Relaxed surfaces of Zr2N2Te (P-3m1)

Miller indices refer to the conventional cell with roughly a = 3.7 Å, c = 6.8 Å. A slab's termination, or an adsorbate's site, needn't be the most stable one. Unless it was free, the lattice is the bulk crystal's, which may come from another functional.

A (0001) slab (4 N, 2 Te and 4 Zr atoms), relaxed in r2SCAN with the first 3 atoms held:
10
Lattice="3.6976 0 0 -1.8488 3.2022 0 0 0 26.9068" pbc="T T F"
Te 0 0 12.32
Zr 0 2.135 14.587
N 1.849 1.067 14.977
Zr 0 2.135 7.696
N 1.849 1.067 7.771
N 0 2.135 9.729
Zr 1.849 1.067 10.167
N 0 2.135 16.698
Zr 1.849 1.067 17.184
Te 0 0 19.443

A (01-11) slab (10 N, 5 Te and 10 Zr atoms), relaxed in r2SCAN:
25
Lattice="3.6976 0 0 -1.8488 7.7766 0 0 0 28.3752" pbc="T T F"
N 1.84 4.331 7.68
Te -0.008 0.099 7.796
Zr -0.009 5.123 8.333
Zr 1.84 2.47 8.544
N -0.008 3.224 9.342
N -0.004 5.788 10.383
Zr 1.845 6.576 11.194
Te 1.845 1.24 11.259
Zr -0.004 3.817 11.367
N 1.846 4.626 12.124
N 1.849 7.102 13.323
Zr 1.849 0.116 14.135
Te 0 2.637 14.188
Zr 1.849 5.158 14.24
N 0 5.949 15.053
N 1.852 0.649 16.251
Zr 0.004 1.457 17.008
Te 1.852 4.034 17.117
Zr 0.003 6.475 17.181
N 1.852 7.263 17.992
N 0.008 2.051 19.033
Zr 1.857 2.804 19.831
Zr 0.009 0.151 20.042
Te 0.008 5.176 20.579
N 1.858 0.944 20.695

A (01-12) slab (24 N, 12 Te and 24 Zr atoms), relaxed in r2SCAN:
60
Lattice="7.3953 0 0 0 9.5519 0 0 0 29.2547" pbc="T T F"
Te 0 9.02 7.313
N 0 5.728 7.943
N 3.698 6.09 7.971
Zr 1.761 6.863 8.33
Zr 5.635 6.863 8.33
Te 1.896 2.061 9.446
Te 5.499 2.061 9.446
Zr 0 4.404 9.425
Zr 3.698 4.539 9.393
N 1.837 5.454 9.923
N 5.559 5.454 9.923
N 1.911 8.243 10.045
N 5.484 8.243 10.045
Zr 0 9.252 10.419
Zr 3.698 9.261 10.621
Zr 1.851 6.709 11.604
Zr 5.545 6.709 11.604
N 0 7.696 11.996
N 3.698 7.721 12.103
N 0 0.878 12.33
Te 3.698 4.227 12.32
N 3.698 0.91 12.408
Te 0 4.23 12.384
Zr 1.829 1.894 12.934
Zr 5.567 1.894 12.934
Zr 0 8.869 13.834
Zr 3.698 8.885 13.904
N 1.833 0.319 14.389
N 5.562 0.319 14.389
Te 1.847 6.441 14.627
Te 5.549 6.441 14.627
N 1.833 3.011 14.865
N 5.562 3.011 14.865
Zr 0 4.013 15.42
Zr 3.698 3.998 15.35
Zr 1.829 1.437 16.32
Zr 5.567 1.437 16.32
N 3.698 2.42 16.847
N 0 2.453 16.925
Te 0 8.653 16.871
Te 3.698 8.655 16.935
N 3.698 5.161 17.152
N 0 5.187 17.259
Zr 1.851 6.173 17.651
Zr 5.545 6.173 17.651
Zr 3.698 3.621 18.633
Zr 0 3.631 18.836
N 1.911 4.639 19.21
N 5.484 4.639 19.21
N 1.837 7.429 19.332
N 5.559 7.429 19.332
Te 1.896 1.269 19.809
Te 5.499 1.269 19.809
Zr 0 8.478 19.829
Zr 3.698 8.343 19.862
Zr 1.761 6.02 20.925
Zr 5.635 6.02 20.925
N 3.698 6.792 21.283
N 0 7.155 21.311
Te 0 3.862 21.941
